Relaxed surfaces of MnNbSe5 (P21/m)

Miller indices refer to the conventional cell with roughly a = 9.9 Å, b = 3.5 Å, c = 10.3 Å, beta = 115.0°. A slab's termination, or an adsorbate's site, needn't be the most stable one. Unless it was free, the lattice is the bulk crystal's, which may come from another functional.

A (100) slab (4 Mn, 4 Nb and 20 Se atoms, net moment 14.6 μB), relaxed in r2SCAN+rVV10:
28
Lattice="3.5363 0 0 0 10.571 0 0 0 30.7742" pbc="T T F"
Se 2.652 0.871 7.428
Se 2.652 9.294 8.414
Se 0.884 3.26 9.004
Nb 0.884 0.518 9.361
Se 2.652 6.42 10.113
Mn 2.652 3.901 10.66
Se 2.652 1.325 11.13
Se 0.884 9.28 11.398
Mn 0.884 6.724 11.839
Se 0.884 4.224 12.384
Nb 2.652 10.097 13.173
Se 2.652 7.361 13.512
Se 0.884 1.339 14.017
Se 0.884 9.813 15.137
Se 2.652 4.82 15.637
Se 2.652 2.723 16.757
Se 0.884 7.272 17.263
Nb 0.884 4.536 17.602
Se 2.652 10.409 18.39
Mn 2.652 7.909 18.935
Se 2.652 5.353 19.376
Se 0.884 2.737 19.644
Mn 0.884 0.161 20.114
Se 0.884 8.213 20.661
Nb 2.652 3.544 21.413
Se 2.652 0.802 21.77
Se 0.884 5.339 22.36
Se 0.884 3.191 23.347

A (201) slab (8 Mn, 8 Nb and 40 Se atoms, net moment 29.6 μB), relaxed in r2SCAN+rVV10:
56
Lattice="3.5363 0 0 0 26.5144 0 0 0 29.1878" pbc="T T F"
Se 2.652 26.042 7.412
Se 0.884 2.33 8.125
Se 2.652 5.638 8.249
Se 0.884 8.768 8.517
Se 2.652 24.354 9.058
Nb 0.884 26.362 9.357
Mn 2.652 3.452 9.49
Mn 0.884 6.532 9.744
Se 0.884 11.798 10.042
Nb 2.652 9.805 10.13
Se 2.652 1.199 10.749
Se 2.652 16.074 10.679
Se 0.884 4.337 10.991
Se 2.652 7.465 11.258
Se 0.884 18.856 11.472
Se 2.652 22.176 11.627
Se 0.884 25.317 11.875
Se 0.884 10.49 12.03
Se 2.652 14.345 12.31
Nb 0.884 16.346 12.627
Mn 2.652 19.948 12.878
Mn 0.884 23.006 13.178
Nb 2.652 0.164 13.272
Se 0.884 2.156 13.461
Se 2.652 5.841 13.967
Se 2.652 17.658 14.066
Se 0.884 20.736 14.445
Se 2.652 24.184 14.535
Se 0.884 8.748 14.653
Se 2.652 12.196 14.743
Se 0.884 15.274 15.122
Se 0.884 0.576 15.221
Se 2.652 4.262 15.726
Nb 0.884 6.253 15.916
Mn 2.652 9.926 16.01
Mn 0.884 12.984 16.31
Nb 2.652 16.586 16.561
Se 0.884 18.587 16.878
Se 2.652 22.442 17.158
Se 2.652 7.615 17.313
Se 0.884 10.756 17.561
Se 2.652 14.076 17.716
Se 0.884 25.467 17.93
Se 2.652 2.08 18.197
Se 0.884 5.218 18.439
Se 0.884 16.858 18.509
Se 2.652 21.134 19.146
Nb 0.884 23.127 19.058
Mn 2.652 26.4 19.443
Mn 0.884 2.965 19.698
Nb 2.652 6.57 19.831
Se 0.884 8.578 20.129
Se 2.652 24.164 20.671
Se 0.884 0.78 20.938
Se 2.652 4.088 21.063
Se 0.884 6.889 21.776

A (101) slab (6 Mn, 6 Nb and 30 Se atoms, net moment 22.4 μB), relaxed in r2SCAN+rVV10:
42
Lattice="3.5363 0 0 0 16.7899 0 0 0 28.7831" pbc="T T F"
Se 0.884 0.48 7.382
Se 2.652 14.138 7.695
Se 2.652 7.943 8.085
Se 0.884 10.842 8.213
Se 0.884 3.74 8.299
Nb 2.652 1.805 8.771
Mn 0.884 15.3 8.995
Mn 2.652 12.221 9.32
Nb 0.884 8.653 9.921
Se 2.652 6.63 10.071
Se 2.652 16.501 10.31
Se 0.884 2.838 10.51
Se 0.884 13.381 10.623
Se 2.652 10.269 11.008
Se 0.884 8.168 12.595
Se 2.652 5.078 12.875
Se 2.652 15.439 13.262
Se 0.884 1.657 13.378
Se 0.884 11.76 13.479
Nb 2.652 9.773 13.694
Mn 0.884 6.15 14.275
Mn 2.652 3.063 14.509
Nb 0.884 16.229 15.089
Se 2.652 14.243 15.304
Se 2.652 7.556 15.405
Se 0.884 10.564 15.521
Se 0.884 4.135 15.908
Se 2.652 1.045 16.188
Se 0.884 15.733 17.775
Se 2.652 12.622 18.16
Se 2.652 6.375 18.273
Se 0.884 9.502 18.473
Se 0.884 2.582 18.712
Nb 2.652 0.56 18.862
Mn 0.884 13.782 19.463
Mn 2.652 10.703 19.788
Nb 0.884 7.408 20.012
Se 2.652 5.473 20.484
Se 2.652 15.161 20.57
Se 0.884 1.27 20.699
Se 0.884 11.865 21.088
Se 2.652 8.733 21.402
